Relaxed surfaces of Co2MnGe (Fm-3m)

Miller indices refer to the conventional cell with roughly a = 5.7 Å. A slab's termination, or an adsorbate's site, needn't be the most stable one. Unless it was free, the lattice is the bulk crystal's, which may come from another functional.

A (110) slab (10 Co, 5 Ge and 5 Mn atoms, net moment 25.1 μB), relaxed in RPBE:
20
Lattice="4.0873 0 0 0 5.7803 0 0 0 22.4546" pbc="T T F"
Mn 0 0 7.064
Ge 0 2.89 7.087
Co 2.044 1.517 7.243
Co 2.044 4.264 7.243
Ge 2.044 0 9.159
Co 0 1.448 9.191
Mn 2.044 2.89 9.215
Co 0 4.333 9.191
Mn 0 0 11.227
Co 2.044 1.431 11.227
Ge 0 2.89 11.227
Co 2.044 4.35 11.227
Mn 2.044 2.89 13.24
Ge 2.044 0 13.296
Co 0 1.448 13.263
Co 0 4.333 13.263
Co 2.044 1.517 15.211
Co 2.044 4.264 15.211
Mn 0 0 15.391
Ge 0 2.89 15.367

A (110) slab with H added as an adsorbate (20 Co, 10 Ge, 1 H and 10 Mn atoms, net moment 49.6 μB), relaxed in RPBE with the first 24 atoms held:
41
Lattice="4.0873 5.7803 0 -4.0873 5.7803 0 0 0 22.4546" pbc="T T F"
Mn 0 0 5.814
Ge 0 2.89 5.837
Mn 0 5.78 5.814
Ge 0 8.67 5.837
Co -2.044 4.264 5.993
Co 2.044 4.264 5.993
Co -2.044 7.297 5.993
Co 2.044 7.297 5.993
Co 0 1.448 7.941
Co 0 4.333 7.941
Ge -2.044 5.78 7.909
Ge 2.044 5.78 7.909
Co 0 7.228 7.941
Co 0 10.113 7.941
Mn -2.044 2.89 7.965
Mn 2.044 2.89 7.965
Mn 0 0 9.977
Ge 0 2.89 9.977
Co -2.044 4.35 9.977
Co 2.044 4.35 9.977
Mn 0 5.78 9.977
Co -2.044 7.211 9.977
Co 2.044 7.211 9.977
Ge 0 8.67 9.977
Co -0.004 1.445 12.017
Mn -2.044 2.899 11.989
Co 0.003 4.335 12.017
Ge -2.044 5.78 12.011
Co 0.003 7.225 12.017
Mn -2.044 8.661 11.989
Co -0.004 10.116 12.017
Ge 2.043 5.78 12.061
Co 2.043 4.233 13.956
Co -2.044 4.294 13.969
Co -2.044 7.267 13.969
Co 2.043 7.328 13.956
Ge -0.001 2.89 14.125
Ge -0.001 8.671 14.125
Mn 0.023 5.78 14.169
Mn 4.062 5.78 14.169
H -2.046 5.78 14.891

A (110) slab with N added as an adsorbate (20 Co, 10 Ge, 10 Mn and 1 N atoms, net moment 48.9 μB), relaxed in RPBE with the first 24 atoms held:
41
Lattice="4.0873 5.7803 0 -4.0873 5.7803 0 0 0 22.4546" pbc="T T F"
Mn 0 0 5.814
Ge 0 2.89 5.837
Mn 0 5.78 5.814
Ge 0 8.67 5.837
Co -2.044 4.264 5.993
Co 2.044 4.264 5.993
Co -2.044 7.297 5.993
Co 2.044 7.297 5.993
Co 0 1.448 7.941
Co 0 4.333 7.941
Ge -2.044 5.78 7.909
Ge 2.044 5.78 7.909
Co 0 7.228 7.941
Co 0 10.113 7.941
Mn -2.044 2.89 7.965
Mn 2.044 2.89 7.965
Mn 0 0 9.977
Ge 0 2.89 9.977
Co -2.044 4.35 9.977
Co 2.044 4.35 9.977
Mn 0 5.78 9.977
Co -2.044 7.211 9.977
Co 2.044 7.211 9.977
Ge 0 8.67 9.977
Co 0.036 1.432 12.047
Mn 2.044 2.936 11.999
Co -0.036 4.349 12.047
Ge -2.044 5.78 11.969
Ge 2.044 5.78 12.038
Co -0.036 7.212 12.047
Mn 2.044 8.625 11.999
Co 0.036 10.129 12.047
Co 2.044 4.355 13.972
Co 2.044 7.206 13.972
Ge 0 2.89 14.114
Co -2.044 4.123 14.057
Co -2.044 7.438 14.057
Ge 0 8.67 14.114
Mn -3.992 5.78 14.233
Mn -0.095 5.78 14.233
N -2.044 5.78 14.747

A (110) slab (20 Co, 10 Ge and 10 Mn atoms, net moment 50.1 μB), relaxed in RPBE with the first 24 atoms held:
40
Lattice="4.0873 5.7803 0 -4.0873 5.7803 0 0 0 22.4546" pbc="T T F"
Mn 0 0 5.814
Ge 0 2.89 5.837
Mn 0 5.78 5.814
Ge 0 8.67 5.837
Co -2.044 4.264 5.993
Co 2.044 4.264 5.993
Co -2.044 7.297 5.993
Co 2.044 7.297 5.993
Co 0 1.448 7.941
Co 0 4.333 7.941
Ge -2.044 5.78 7.909
Ge 2.044 5.78 7.909
Co 0 7.228 7.941
Co 0 10.113 7.941
Mn -2.044 2.89 7.965
Mn 2.044 2.89 7.965
Mn 0 0 9.977
Ge 0 2.89 9.977
Co -2.044 4.35 9.977
Co 2.044 4.35 9.977
Mn 0 5.78 9.977
Co -2.044 7.211 9.977
Co 2.044 7.211 9.977
Ge 0 8.67 9.977
Co 0 1.447 12.014
Mn -2.044 2.89 11.989
Mn 2.044 2.89 11.989
Co 0 4.333 12.014
Ge -2.044 5.78 12.046
Ge 2.044 5.78 12.045
Co 0 7.227 12.014
Co 0 10.113 12.014
Co -2.044 4.263 13.961
Co 2.044 4.263 13.96
Co -2.044 7.298 13.961
Co 2.044 7.297 13.96
Mn 0 0 14.139
Ge 0 2.89 14.118
Mn 0 5.78 14.139
Ge 0 8.67 14.118
